Relaxed point defects in ZnSnIn2N4 (I-42m)

Each is one defect in a periodic cell, named by the atoms that it adds and removes. Nearby atoms may have rearranged, and its site needn't be the most stable one. Unless it was free, the lattice is the bulk crystal's, which may come from another functional.

N in place of one Sn atom (In16N33Sn7Zn8, charge -3), loosely relaxed in r2SCAN+rVV10:
64
Lattice="-9.72 0 0 0 -9.72 0 -4.86 -4.86 9.7639" pbc="T T T"
Zn -0.027 -9.728 0.019
Sn -7.336 -7.277 0.028
Zn -4.933 -9.687 0.094
N -3.677 -8.477 1.148
N -1.167 -6.08 1.086
N -3.684 -3.656 1.132
N -8.547 -8.521 1.186
N -6.091 -6.056 1.154
N -8.534 -3.604 1.185
N -6.212 -1.163 1.242
N -1.26 -1.21 1.152
In -4.894 -7.295 2.448
In -2.454 -4.932 2.357
In -7.298 -4.829 2.438
In -4.876 -2.39 2.396
In -2.391 -9.648 2.489
In -9.778 -7.333 2.521
In -9.825 -2.428 2.464
In -7.487 -9.73 2.63
N -3.642 -10.947 3.707
N -6.103 -8.522 3.74
N -11.029 -8.419 3.741
N -8.485 -6.056 3.705
N -3.694 -6.039 3.707
N -10.976 -3.757 3.672
N -6.102 -3.578 3.721
N -8.851 -11.026 4.108
Zn -2.38 -2.444 4.749
Zn -2.452 -7.289 4.838
Sn -4.87 -9.748 4.876
Zn -7.238 -7.204 4.863
Sn -9.745 -4.913 4.873
Sn -4.812 -4.759 4.864
Zn -7.269 -2.521 4.99
N -9.41 -10.568 5.254
N -10.612 -11.038 5.698
N -6.113 -10.949 6.036
N -3.641 -8.54 6.025
N -11.01 -6.047 6.043
N -5.964 -5.984 6.016
N -3.586 -3.525 6.018
N -8.507 -3.733 6.059
N -8.148 -8.012 6.327
In -11.978 -9.736 7.148
In -7.4 -9.674 7.23
In -4.865 -12.109 7.343
In -9.749 -7.252 7.31
In -4.902 -7.338 7.303
In -7.298 -4.981 7.348
In -12.204 -4.841 7.326
In -9.68 -12.248 7.373
N -13.276 -10.878 8.535
N -10.983 -13.364 8.637
N -6.079 -13.384 8.588
N -8.528 -10.935 8.589
N -10.954 -8.504 8.599
N -6.063 -8.549 8.644
N -13.416 -6.072 8.596
N -8.605 -6.002 8.729
Sn -7.289 -12.157 9.748
Zn -14.545 -9.706 9.737
Zn -9.748 -9.722 9.742
Sn -7.322 -7.297 9.725
Sn -12.189 -7.27 9.755

N in place of one Sn atom (In16N33Sn7Zn8, charge +2, atomic moments summing to 0.7 μB), loosely relaxed in r2SCAN+rVV10:
64
Lattice="-9.72 0 0 0 -9.72 0 -4.86 -4.86 9.7639" pbc="T T T"
Zn -4.897 -9.677 0.028
Sn -2.43 -7.307 0.007
Zn -9.681 -4.893 0.031
Zn -4.872 -4.871 0.012
Sn -7.308 -2.43 0.003
Sn -2.444 -2.437 0.013
N -8.516 -8.508 1.116
N -3.635 -8.506 1.202
N -1.176 -6.158 1.219
N -6.078 -6.068 1.17
N -3.664 -3.657 1.169
N -8.508 -3.627 1.204
N -6.163 -1.172 1.213
N -1.206 -1.199 1.156
In -2.458 -9.776 2.444
In -2.436 -4.897 2.426
In -9.78 -2.45 2.442
In -4.902 -2.432 2.426
In -7.419 -9.689 2.518
In -9.693 -7.423 2.527
In -4.889 -7.3 2.459
In -7.307 -4.885 2.464
N -3.663 -10.951 3.739
N -6.126 -8.518 3.737
N -8.52 -6.125 3.744
N -3.635 -6.105 3.75
N -10.952 -3.657 3.737
N -6.115 -3.624 3.751
N -8.957 -10.671 3.98
N -10.674 -8.976 3.977
N -10.058 -10.067 4.541
Zn -2.475 -2.474 4.784
Sn -4.906 -9.739 4.875
Zn -7.239 -7.241 4.898
Sn -9.739 -4.902 4.875
Sn -4.843 -4.834 4.896
Zn -2.517 -7.262 5.013
Zn -7.277 -2.503 5.014
N -10.669 -10.675 5.641
N -6.108 -10.956 6.036
N -3.691 -8.519 6.019
N -10.964 -6.105 6.03
N -8.525 -3.69 6.025
N -3.603 -3.597 6.031
N -6.047 -6.043 6.057
N -8.251 -8.248 6.241
In -9.672 -12.078 7.207
In -12.079 -9.673 7.201
In -4.848 -12.138 7.335
In -12.14 -4.84 7.334
In -7.269 -9.734 7.365
In -9.742 -7.27 7.359
In -4.876 -7.299 7.354
In -7.303 -4.875 7.355
N -10.894 -13.291 8.546
N -13.296 -10.886 8.541
N -6.069 -13.362 8.606
N -8.524 -10.934 8.615
N -10.938 -8.527 8.611
N -13.361 -6.065 8.603
N -6.041 -8.531 8.68
N -8.542 -6.043 8.674
Sn -12.135 -12.128 9.745
Zn -4.859 -4.859 9.739

N in place of one Sn atom (In16N33Sn7Zn8, charge -2, atomic moments summing to 0.7 μB), loosely relaxed in r2SCAN+rVV10:
64
Lattice="-9.72 0 0 0 -9.72 0 -4.86 -4.86 9.7639" pbc="T T T"
Zn -0.022 -9.726 0.023
Sn -7.325 -7.281 0.034
Zn -4.924 -9.697 0.078
N -3.678 -8.486 1.142
N -1.166 -6.068 1.09
N -3.681 -3.652 1.143
N -1.256 -1.207 1.15
N -8.54 -8.519 1.196
N -6.088 -6.056 1.159
N -8.536 -3.602 1.177
N -6.209 -1.16 1.249
In -2.457 -4.934 2.376
In -7.303 -4.828 2.436
In -4.881 -2.396 2.409
In -2.392 -9.653 2.49
In -9.773 -7.32 2.524
In -4.888 -7.299 2.45
In -9.833 -2.439 2.461
In -7.468 -9.715 2.639
N -3.648 -10.945 3.707
N -11.041 -8.403 3.726
N -8.479 -6.053 3.711
N -3.699 -6.047 3.722
N -10.976 -3.755 3.685
N -6.107 -3.584 3.729
N -6.094 -8.515 3.754
N -8.861 -10.994 4.063
Zn -2.401 -2.452 4.746
Zn -2.441 -7.284 4.847
Sn -4.862 -9.744 4.883
Zn -7.255 -7.214 4.891
Sn -9.738 -4.911 4.879
Sn -4.834 -4.779 4.877
Zn -7.254 -2.519 5.006
N -9.41 -10.583 5.237
N -10.617 -11.025 5.674
N -6.105 -10.942 6.042
N -3.628 -8.542 6.033
N -11.001 -6.047 6.05
N -5.996 -6.007 6.038
N -3.6 -3.536 6.017
N -8.505 -3.717 6.062
N -8.319 -8.194 6.151
In -11.972 -9.728 7.168
In -7.392 -9.664 7.234
In -4.857 -12.104 7.344
In -9.728 -7.262 7.292
In -4.872 -7.326 7.312
In -12.193 -4.833 7.32
In -9.677 -12.227 7.372
In -7.288 -4.938 7.365
N -13.268 -10.88 8.54
N -10.974 -13.358 8.632
N -6.065 -13.367 8.604
N -8.522 -10.925 8.595
N -10.94 -8.494 8.605
N -6.074 -8.529 8.622
N -13.4 -6.059 8.602
N -8.586 -6.022 8.701
Zn -14.554 -9.698 9.728
Sn -7.317 -7.296 9.739
Sn -7.29 -12.148 9.759
Zn -9.742 -9.719 9.75
Sn -12.182 -7.267 9.76

N in place of one In atom (In15N33Sn8Zn8, charge +2), loosely relaxed in r2SCAN+rVV10:
64
Lattice="-9.72 0 0 0 -9.72 0 -4.86 -4.86 9.7639" pbc="T T T"
Zn -9.725 -9.678 0.015
Sn -7.395 -7.344 0.013
Sn -2.343 -7.267 0.023
Zn -9.727 -4.927 0.02
N -8.566 -8.538 1.116
N -3.654 -8.472 1.118
N -6.098 -6.126 1.112
N -1.183 -6.046 1.123
N -3.675 -3.667 1.145
N -8.536 -3.649 1.126
N -6.074 -1.21 1.145
N -1.209 -1.231 1.126
In -2.522 -9.79 2.265
In -7.26 -4.846 2.28
In -7.339 -9.664 2.363
In -4.874 -7.296 2.419
In -2.41 -4.921 2.373
In -9.731 -2.438 2.413
In -4.882 -2.447 2.411
N -9.724 -7.237 3.451
N -10.497 -8.13 3.6
N -8.95 -6.339 3.601
N -8.47 -10.966 3.682
N -3.617 -10.919 3.696
N -6.082 -8.525 3.706
N -3.669 -6.066 3.705
N -6.147 -3.693 3.688
N -10.994 -3.622 3.687
Zn -2.467 -12.136 4.859
Sn -4.863 -9.742 4.856
Sn -4.887 -4.852 4.855
Zn -7.276 -2.461 4.858
Sn -9.537 -9.865 4.991
Zn -7.106 -7.474 5.043
Zn -2.637 -7.108 5.044
Sn -9.924 -4.714 5.004
N -6.093 -10.957 5.996
N -10.943 -10.935 5.996
N -3.636 -8.517 6.002
N -6.105 -6.078 6.008
N -8.511 -3.656 6.005
N -3.655 -3.64 5.996
N -8.478 -8.497 6.065
N -10.983 -6.089 6.069
In -4.872 -12.158 7.313
In -12.154 -9.722 7.327
In -4.872 -7.302 7.327
In -7.309 -4.873 7.335
In -9.725 -12.154 7.373
In -7.243 -9.769 7.378
In -9.732 -7.297 7.362
In -12.222 -4.827 7.382
N -10.942 -13.367 8.602
N -6.084 -13.387 8.576
N -8.508 -10.951 8.612
N -13.373 -10.933 8.572
N -10.941 -8.527 8.617
N -6.057 -8.514 8.606
N -13.404 -6.095 8.602
N -8.521 -6.075 8.619
Zn -9.713 -9.741 9.742
Sn -7.309 -7.331 9.749
Zn -9.757 -4.862 9.739
Sn -12.155 -7.274 9.75

N in place of one In atom (In15N33Sn8Zn8, charge -2), loosely relaxed in r2SCAN+rVV10:
64
Lattice="-9.72 0 0 0 -9.72 0 -4.86 -4.86 9.7639" pbc="T T T"
Zn -4.862 -9.681 0.015
Sn -7.361 -7.294 0.034
Sn -2.358 -7.242 0.048
Zn -4.889 -4.847 0.038
Sn -2.439 -2.408 0.003
N -8.48 -8.643 0.99
N -1.228 -5.913 1.024
N -8.52 -3.598 1.128
N -1.212 -1.177 1.142
N -3.629 -8.47 1.172
N -6.166 -6.028 1.209
N -3.659 -3.623 1.153
N -6.058 -1.192 1.152
In -7.34 -9.658 2.392
In -2.342 -9.621 2.434
In -4.883 -7.253 2.425
In -2.368 -4.873 2.407
In -9.732 -2.409 2.441
In -4.869 -2.422 2.434
In -7.557 -4.963 2.522
N -9.8 -7.625 2.999
N -8.83 -7.039 3.551
N -8.481 -10.922 3.733
N -3.597 -10.882 3.694
N -6.073 -8.508 3.719
N -3.628 -6.066 3.719
N -6.122 -3.655 3.686
N -10.98 -3.587 3.736
N -10.732 -8.401 3.775
Sn -9.576 -4.819 4.733
Sn -4.882 -4.844 4.832
Zn -7.262 -12.136 4.873
Sn -4.83 -9.704 4.86
Zn -12.107 -7.176 4.904
Zn -2.446 -2.42 4.861
Sn -9.642 -9.763 4.973
Zn -7.292 -7.457 4.954
N -10.963 -10.935 6.034
N -6.05 -10.906 6.034
N -3.597 -8.459 5.978
N -6.147 -6.075 5.953
N -10.853 -5.99 5.983
N -8.491 -3.55 6.048
N -3.662 -3.641 6.012
N -8.472 -8.566 6.164
In -4.849 -12.147 7.325
In -12.142 -9.684 7.319
In -4.862 -7.255 7.253
In -9.717 -7.248 7.311
In -12.101 -4.819 7.296
In -7.319 -4.824 7.297
In -9.723 -12.135 7.351
In -7.248 -9.761 7.433
N -13.344 -6.079 8.521
N -6.085 -13.364 8.587
N -10.922 -13.33 8.622
N -13.359 -10.897 8.581
N -10.921 -8.482 8.609
N -6.047 -8.423 8.584
N -8.512 -6.033 8.615
N -8.542 -10.934 8.661
Zn -4.852 -9.681 9.743
Zn -4.849 -4.862 9.705
Sn -12.147 -7.254 9.755

N in place of one In atom (In15N33Sn8Zn8, charge +1, atomic moments summing to 0.7 μB), loosely relaxed in r2SCAN+rVV10:
64
Lattice="-9.72 0 0 0 -9.72 0 -4.86 -4.86 9.7639" pbc="T T T"
Zn -9.704 -9.698 0.001
Zn -4.878 -4.887 0.016
Sn -7.304 -2.446 0.022
Sn -2.426 -2.431 0.031
Zn -4.887 -0.002 0.004
N -1.312 -5.913 0.942
N -8.525 -8.552 1.046
N -3.644 -8.493 1.173
N -6.119 -6.096 1.163
N -8.538 -3.666 1.181
N -3.66 -3.665 1.154
N -6.085 -1.209 1.153
N -1.197 -1.195 1.181
In -7.359 -9.65 2.374
In -2.373 -9.643 2.411
In -4.888 -7.293 2.439
In -7.42 -4.985 2.424
In -2.427 -4.896 2.429
In -4.887 -2.442 2.422
In -9.72 -2.424 2.467
N -9.916 -7.117 3.152
N -10.512 -8.175 3.622
N -8.481 -10.919 3.72
N -3.593 -10.906 3.685
N -6.1 -8.517 3.719
N -8.855 -6.497 3.736
N -3.656 -6.081 3.723
N -10.954 -3.667 3.72
N -6.16 -3.712 3.677
Sn -4.872 -9.745 4.846
Zn -7.287 -2.452 4.847
Zn -2.431 -12.134 4.854
Sn -9.572 -9.683 4.937
Zn -7.263 -7.421 4.949
Sn -9.831 -4.881 4.922
Sn -4.894 -4.852 4.86
Zn -2.585 -7.143 5.023
N -6.087 -10.96 6.011
N -10.917 -10.889 5.951
N -3.634 -8.524 5.987
N -6.116 -6.101 5.98
N -8.51 -3.706 5.964
N -3.641 -3.65 6.004
N -10.974 -6.118 6.09
N -8.444 -8.507 6.167
In -9.726 -12.155 7.266
In -4.859 -12.161 7.311
In -12.13 -9.721 7.304
In -4.879 -7.306 7.297
In -7.308 -4.897 7.309
In -7.245 -9.77 7.401
In -9.721 -7.303 7.4
In -12.191 -4.847 7.381
N -10.9 -13.355 8.579
N -6.082 -13.402 8.568
N -8.542 -10.973 8.605
N -13.358 -10.924 8.566
N -10.945 -8.539 8.641
N -6.049 -8.494 8.632
N -13.392 -6.127 8.596
N -8.506 -6.062 8.647
Sn -7.291 -12.198 9.729
Zn -14.523 -9.716 9.721
Sn -12.199 -12.182 9.758

N in place of one In atom (In15N33Sn8Zn8, charge -1, atomic moments summing to 0.7 μB), loosely relaxed in r2SCAN+rVV10:
64
Lattice="-9.72 0 0 0 -9.72 0 -4.86 -4.86 9.7639" pbc="T T T"
Zn -4.869 -9.678 0.002
Sn -7.384 -7.294 0.048
Sn -2.356 -7.245 0.048
Zn -9.72 -4.842 0.018
Zn -4.897 -4.844 0.039
N -8.498 -8.649 1.005
N -1.199 -5.971 1.089
N -8.516 -3.578 1.116
N -3.654 -3.632 1.147
N -6.052 -1.19 1.146
N -1.22 -1.169 1.101
N -3.647 -8.457 1.154
N -6.196 -6.02 1.229
In -7.329 -9.662 2.388
In -2.39 -9.651 2.384
In -4.886 -7.241 2.421
In -2.372 -4.867 2.412
In -9.738 -2.378 2.403
In -4.854 -2.412 2.422
In -7.494 -4.848 2.529
N -9.805 -7.706 3.115
N -8.845 -7.168 3.606
N -8.478 -10.926 3.721
N -3.592 -10.886 3.69
N -10.795 -8.468 3.748
N -6.055 -8.516 3.71
N -3.638 -6.054 3.717
N -10.98 -3.554 3.713
N -6.094 -3.616 3.706
Sn -9.573 -4.753 4.701
Sn -4.88 -4.837 4.846
Zn -7.25 -12.115 4.88
Sn -4.816 -9.707 4.858
Zn -12.152 -7.142 4.927
Zn -2.445 -2.419 4.857
Sn -9.648 -9.812 4.982
Zn -7.21 -7.504 4.991
N -10.825 -5.982 5.929
N -6.042 -10.895 6.035
N -3.59 -8.459 5.982
N -6.144 -6.077 5.963
N -3.656 -3.636 6.013
N -8.49 -3.544 6.037
N -10.972 -10.941 6.053
N -8.483 -8.562 6.129
In -4.846 -12.142 7.327
In -12.149 -9.683 7.34
In -4.861 -7.267 7.271
In -9.721 -7.242 7.295
In -12.086 -4.81 7.28
In -7.32 -4.82 7.298
In -9.72 -12.136 7.367
In -7.253 -9.763 7.42
N -13.332 -6.071 8.5
N -6.088 -13.356 8.58
N -10.933 -13.321 8.627
N -13.371 -10.893 8.596
N -10.911 -8.475 8.601
N -6.052 -8.449 8.593
N -8.521 -6.032 8.599
N -8.538 -10.924 8.667
Sn -7.311 -7.272 9.746
Sn -12.14 -7.239 9.738
Zn -4.845 -4.852 9.685

N in place of one In atom (In15N33Sn8Zn8, charge +3, atomic moments summing to 0.7 μB), loosely relaxed in r2SCAN+rVV10:
64
Lattice="-9.72 0 0 0 -9.72 0 -4.86 -4.86 9.7639" pbc="T T T"
Zn -4.863 -4.893 0.033
Sn -7.269 -2.433 0.012
Sn -2.434 -2.43 0.028
Sn -2.377 -7.4 0.097
N -8.408 -8.677 0.952
N -6.048 -1.21 1.147
N -3.701 -8.521 1.176
N -6.131 -6.086 1.165
N -3.619 -3.705 1.167
N -8.538 -3.616 1.168
N -1.218 -1.193 1.171
N -1.001 -6.47 1.745
In -7.266 -9.713 2.434
In -2.427 -9.677 2.412
In -4.889 -7.274 2.442
In -7.463 -4.977 2.395
In -4.883 -2.474 2.444
In -2.43 -4.838 2.515
In -9.729 -2.397 2.466
N -10.141 -7.042 2.823
N -10.66 -8.162 3.407
N -9.079 -6.388 3.434
N -8.499 -10.895 3.717
N -3.611 -10.923 3.709
N -6.087 -8.496 3.731
N -3.67 -6.069 3.731
N -6.203 -3.722 3.673
N -10.944 -3.621 3.751
Sn -9.615 -9.599 4.839
Zn -7.323 -2.446 4.849
Zn -12.145 -12.112 4.891
Sn -4.872 -9.747 4.864
Sn -9.836 -4.893 4.911
Sn -4.917 -4.839 4.861
Zn -7.2 -7.43 4.992
Zn -2.584 -7.17 4.99
N -10.883 -10.844 5.95
N -6.113 -10.956 6.006
N -3.649 -8.512 6.006
N -6.118 -6.077 6.015
N -8.523 -3.706 5.974
N -3.66 -3.631 5.998
N -8.475 -8.473 6.104
N -10.985 -6.13 6.068
In -4.886 -12.153 7.297
In -9.673 -12.112 7.286
In -12.12 -9.704 7.291
In -4.877 -7.291 7.315
In -7.319 -4.866 7.335
In -12.186 -4.838 7.329
In -7.275 -9.761 7.37
In -9.729 -7.294 7.386
N -6.055 -13.384 8.618
N -10.905 -13.347 8.552
N -13.388 -10.919 8.571
N -10.926 -8.547 8.645
N -6.067 -8.522 8.644
N -13.366 -6.094 8.604
N -8.508 -6.071 8.64
N -8.434 -10.975 8.713
Zn -14.398 -9.571 9.622
Sn -12.135 -12.128 9.693
Zn -9.734 -4.855 9.745
Zn -4.883 -4.915 9.736

Zn in place of one N atom (In16N31Sn8Zn9, charge +1), loosely relaxed in r2SCAN+rVV10:
64
Lattice="-9.72 0 0 0 -9.72 0 -4.86 -4.86 9.7639" pbc="T T T"
Zn -4.787 -9.705 0.027
Sn -2.441 -7.279 0.011
Zn -4.817 -4.85 0.003
Sn -7.265 -2.615 0.026
Sn -2.494 -2.437 0.01
Sn -7.481 -6.979 0.132
Zn -7.482 -9.588 0.216
N -1.215 -6.067 1.145
N -6.129 -1.214 1.132
N -3.658 -8.492 1.167
N -6.034 -5.959 1.188
N -8.555 -3.689 1.189
N -3.679 -3.636 1.178
N -1.264 -1.234 1.185
In -4.887 -7.275 2.445
In -9.615 -7.244 2.367
In -2.44 -4.86 2.443
In -2.433 -9.679 2.469
In -7.282 -4.811 2.522
In -9.733 -2.422 2.466
In -4.858 -2.397 2.481
In -7.336 -9.75 2.7
N -3.637 -10.897 3.749
N -10.854 -8.458 3.67
N -3.655 -6.066 3.725
N -10.96 -3.639 3.731
N -6.067 -8.47 3.794
N -8.474 -6.074 3.766
N -6.093 -3.578 3.783
N -8.551 -11.014 3.85
Zn -2.407 -7.258 4.818
Zn -2.435 -12.134 4.861
Sn -9.743 -9.71 4.919
Sn -4.842 -9.697 4.93
Zn -7.287 -7.271 4.936
Sn -9.729 -4.847 4.868
Sn -4.869 -4.845 4.873
Zn -7.308 -12.163 4.982
N -10.969 -10.948 6.04
N -8.508 -8.49 6.048
N -3.606 -8.414 6.007
N -10.932 -6.085 6.01
N -3.664 -3.603 6.01
N -6.085 -10.92 6.054
N -6.072 -6.046 6.061
N -8.581 -3.641 6.095
In -12.143 -4.827 7.187
In -4.859 -12.13 7.326
In -12.154 -9.678 7.263
In -7.304 -9.714 7.331
In -9.722 -7.272 7.319
In -4.863 -7.28 7.312
In -7.323 -4.848 7.31
In -9.797 -12.138 7.386
N -13.453 -10.774 8.539
N -6.071 -13.366 8.619
N -8.521 -10.941 8.617
N -10.889 -8.552 8.583
N -6.102 -8.455 8.608
N -8.535 -6.046 8.62
N -11.12 -13.322 8.737
N -13.288 -6.047 8.672
Zn -5.148 -5.066 9.607
Zn -4.943 -9.668 9.756

Zn in place of one N atom (In16N31Sn8Zn9, charge +3), loosely relaxed in r2SCAN+rVV10:
64
Lattice="-9.72 0 0 0 -9.72 0 -4.86 -4.86 9.7639" pbc="T T T"
Zn -4.765 -9.693 0.005
Sn -2.45 -7.279 0.008
Sn -7.284 -7.015 0.013
Zn -4.815 -4.837 0.004
Zn -0.068 -4.828 0.013
Sn -7.302 -2.598 0.013
Sn -2.48 -2.442 0.007
Zn -7.496 -9.549 0.176
N -6.199 -1.153 1.13
N -3.663 -8.49 1.167
N -1.206 -6.089 1.159
N -6.026 -5.969 1.207
N -8.557 -3.684 1.19
N -3.687 -3.625 1.182
N -1.257 -1.226 1.178
In -2.45 -9.697 2.46
In -9.716 -7.26 2.469
In -4.858 -7.274 2.464
In -2.443 -4.855 2.453
In -7.293 -4.815 2.515
In -9.747 -2.427 2.459
In -4.869 -2.39 2.474
In -7.25 -9.773 2.766
N -3.652 -10.903 3.745
N -10.919 -8.491 3.715
N -8.476 -6.097 3.744
N -3.652 -6.059 3.743
N -10.96 -3.635 3.733
N -8.567 -10.977 3.816
N -6.043 -8.448 3.812
N -6.106 -3.573 3.759
Zn -2.431 -7.26 4.85
Zn -2.444 -12.138 4.859
Sn -9.761 -9.706 4.938
Sn -4.829 -9.702 4.948
Zn -7.293 -7.268 4.946
Sn -9.728 -4.853 4.856
Sn -4.882 -4.83 4.867
Zn -7.302 -12.147 4.961
N -10.981 -10.951 6.049
N -8.512 -8.491 6.049
N -3.618 -8.426 6.048
N -10.921 -6.094 6.001
N -3.673 -3.598 6.008
N -6.082 -10.918 6.059
N -6.079 -6.039 6.051
N -8.556 -3.64 6.051
In -12.146 -4.839 7.152
In -9.749 -12.137 7.337
In -4.863 -12.138 7.33
In -12.153 -9.684 7.288
In -7.302 -9.709 7.334
In -9.723 -7.273 7.325
In -4.884 -7.267 7.32
In -7.333 -4.848 7.3
N -6.096 -13.354 8.604
N -8.528 -10.932 8.62
N -13.422 -10.836 8.597
N -10.902 -8.538 8.607
N -6.086 -8.472 8.621
N -8.528 -6.054 8.622
N -11.04 -13.366 8.671
N -13.301 -6.015 8.674
Zn -5.182 -5.042 9.593

Zn in place of one N atom (In16N31Sn8Zn9, charge -1), loosely relaxed in r2SCAN+rVV10:
64
Lattice="-9.72 0 0 0 -9.72 0 -4.86 -4.86 9.7639" pbc="T T T"
Zn -4.83 -9.71 0.014
Zn -9.672 -4.848 0.002
Sn -7.232 -2.455 0.012
Sn -2.529 -2.537 0.009
Sn -2.394 -7.268 0.079
Zn -9.244 -8.296 0.557
N -6.008 -6.048 1.13
N -3.612 -8.519 1.183
N -1.157 -6.028 1.208
N -3.726 -3.677 1.199
N -8.477 -3.649 1.158
N -1.306 -1.367 1.214
N -6.119 -1.127 1.156
In -7.439 -9.592 2.375
In -4.847 -7.285 2.447
In -7.28 -4.902 2.428
In -4.919 -2.385 2.447
In -2.407 -9.73 2.481
In -2.434 -4.822 2.481
In -9.681 -2.476 2.484
In -9.842 -7.28 2.735
N -3.65 -10.958 3.735
N -8.478 -10.944 3.736
N -6.123 -8.481 3.696
N -3.644 -6.062 3.744
N -6.088 -3.655 3.719
N -8.488 -6.046 3.801
N -10.933 -3.627 3.782
N -11.061 -8.549 3.927
Sn -4.894 -9.721 4.833
Zn -12.152 -12.133 4.905
Sn -9.695 -9.746 4.91
Zn -7.27 -7.278 4.905
Zn -2.484 -7.233 4.944
Sn -9.7 -4.814 4.941
Sn -4.859 -4.837 4.889
Zn -7.25 -2.428 4.856
N -10.909 -10.961 6.049
N -6.067 -10.954 6.028
N -8.473 -8.503 6.043
N -3.678 -8.499 5.984
N -8.406 -3.63 6.043
N -3.629 -3.637 6.048
N -10.934 -6.058 6.05
N -6.068 -6.061 6.053
In -12.106 -9.648 7.246
In -9.611 -12.111 7.29
In -4.791 -12.092 7.323
In -7.252 -9.726 7.315
In -4.884 -7.362 7.267
In -9.686 -7.261 7.303
In -12.118 -4.821 7.347
In -7.242 -4.837 7.363
N -10.753 -13.377 8.519
N -13.306 -10.804 8.544
N -8.432 -10.929 8.638
N -10.874 -8.494 8.591
N -6.066 -8.519 8.64
N -13.325 -6.153 8.557
N -8.479 -6.061 8.631
N -5.9 -13.375 8.762
Zn -5.144 -5.492 9.519
Sn -11.991 -12.111 9.625
Zn -9.697 -9.725 9.741

Zn in place of one N atom (In16N31Sn8Zn9, charge +2, atomic moments summing to 0.7 μB), loosely relaxed in r2SCAN+rVV10:
64
Lattice="-9.72 0 0 0 -9.72 0 -4.86 -4.86 9.7639" pbc="T T T"
Zn -4.776 -9.7 0.02
Sn -2.443 -7.279 0.011
Zn -4.816 -4.844 0.003
Zn -0.075 -4.819 0.005
Sn -7.282 -2.605 0.019
Sn -2.488 -2.44 0.011
Sn -7.395 -6.999 0.078
Zn -7.483 -9.568 0.2
N -6.163 -1.185 1.133
N -3.66 -8.49 1.167
N -1.207 -6.082 1.155
N -6.031 -5.963 1.195
N -8.554 -3.685 1.189
N -3.684 -3.631 1.181
N -1.258 -1.227 1.178
In -9.658 -7.259 2.416
In -2.441 -4.859 2.448
In -2.439 -9.687 2.463
In -4.875 -7.276 2.453
In -7.287 -4.814 2.518
In -9.739 -2.423 2.461
In -4.864 -2.392 2.479
In -7.301 -9.755 2.733
N -3.642 -10.899 3.746
N -10.884 -8.475 3.692
N -3.655 -6.064 3.732
N -10.959 -3.637 3.73
N -8.559 -10.999 3.836
N -6.054 -8.459 3.804
N -8.475 -6.086 3.756
N -6.098 -3.577 3.771
Zn -2.419 -7.258 4.833
Zn -2.438 -12.136 4.86
Sn -9.752 -9.71 4.928
Sn -4.834 -9.699 4.937
Zn -7.289 -7.27 4.942
Sn -9.729 -4.85 4.861
Sn -4.875 -4.84 4.871
Zn -7.305 -12.157 4.972
N -10.974 -10.95 6.046
N -8.51 -8.492 6.049
N -3.612 -8.419 6.028
N -10.928 -6.088 6.005
N -3.668 -3.601 6.008
N -6.083 -10.918 6.054
N -6.076 -6.042 6.058
N -8.57 -3.64 6.074
In -12.144 -4.831 7.172
In -4.861 -12.133 7.325
In -12.153 -9.68 7.274
In -7.301 -9.712 7.332
In -9.723 -7.271 7.32
In -4.874 -7.276 7.316
In -7.33 -4.848 7.306
In -9.774 -12.139 7.365
N -6.085 -13.358 8.609
N -8.522 -10.936 8.619
N -13.441 -10.8 8.562
N -10.895 -8.543 8.594
N -6.094 -8.464 8.618
N -8.533 -6.05 8.623
N -11.086 -13.339 8.708
N -13.296 -6.029 8.675
Zn -5.165 -5.056 9.589

Zn in place of one Sn atom (In16N32Sn7Zn9, charge -2), relaxed in r2SCAN+rVV10:
64
Lattice="-9.72 0 0 0 -9.72 0 -4.86 -4.86 9.7639" pbc="T T T"
Zn -9.721 -9.721 0.016
N -3.64 -8.521 1.149
N -6.068 -6.065 1.145
N -1.198 -6.08 1.148
N -3.653 -3.65 1.147
N -8.523 -3.638 1.147
N -6.081 -1.195 1.146
N -8.505 -8.503 1.153
N -1.217 -1.215 1.154
In -4.854 -7.297 2.433
In -7.299 -4.853 2.433
In -2.421 -4.866 2.432
In -4.866 -2.419 2.432
In -7.335 -9.738 2.492
In -2.385 -9.701 2.492
In -9.739 -7.335 2.493
In -9.701 -2.385 2.492
N -3.648 -10.946 3.726
N -6.071 -8.492 3.723
N -8.493 -6.071 3.725
N -3.639 -6.079 3.727
N -10.947 -3.649 3.723
N -6.079 -3.639 3.724
N -8.51 -10.93 3.765
N -10.931 -8.509 3.767
Zn -12.119 -12.118 4.899
Zn -7.323 -12.12 4.857
Zn -9.72 -9.72 4.884
Sn -4.861 -9.719 4.877
Zn -12.12 -7.323 4.858
Zn -7.318 -7.317 4.902
Sn -9.722 -4.86 4.877
Sn -4.86 -4.858 4.874
N -10.937 -10.93 5.992
N -6.075 -10.942 6.032
N -8.509 -8.5 5.991
N -3.653 -8.495 6.035
N -10.948 -6.069 6.033
N -6.077 -6.072 6.031
N -8.499 -3.647 6.033
N -3.646 -3.641 6.03
In -9.741 -12.105 7.266
In -4.856 -12.14 7.322
In -12.107 -9.737 7.267
In -7.336 -9.697 7.265
In -9.702 -7.331 7.266
In -4.868 -7.296 7.322
In -12.144 -4.852 7.321
In -7.299 -4.863 7.322
N -10.919 -13.36 8.611
N -6.066 -13.373 8.612
N -13.363 -10.917 8.609
N -8.506 -10.933 8.603
N -10.935 -8.503 8.606
N -6.079 -8.521 8.61
N -13.375 -6.064 8.609
N -8.523 -6.076 8.609
Zn -9.718 -9.718 9.742
Sn -12.152 -12.15 9.76
Sn -7.29 -12.15 9.76
Zn -4.861 -9.718 9.76
Sn -12.152 -7.287 9.759
Sn -7.29 -7.288 9.759
Zn -9.72 -4.858 9.76
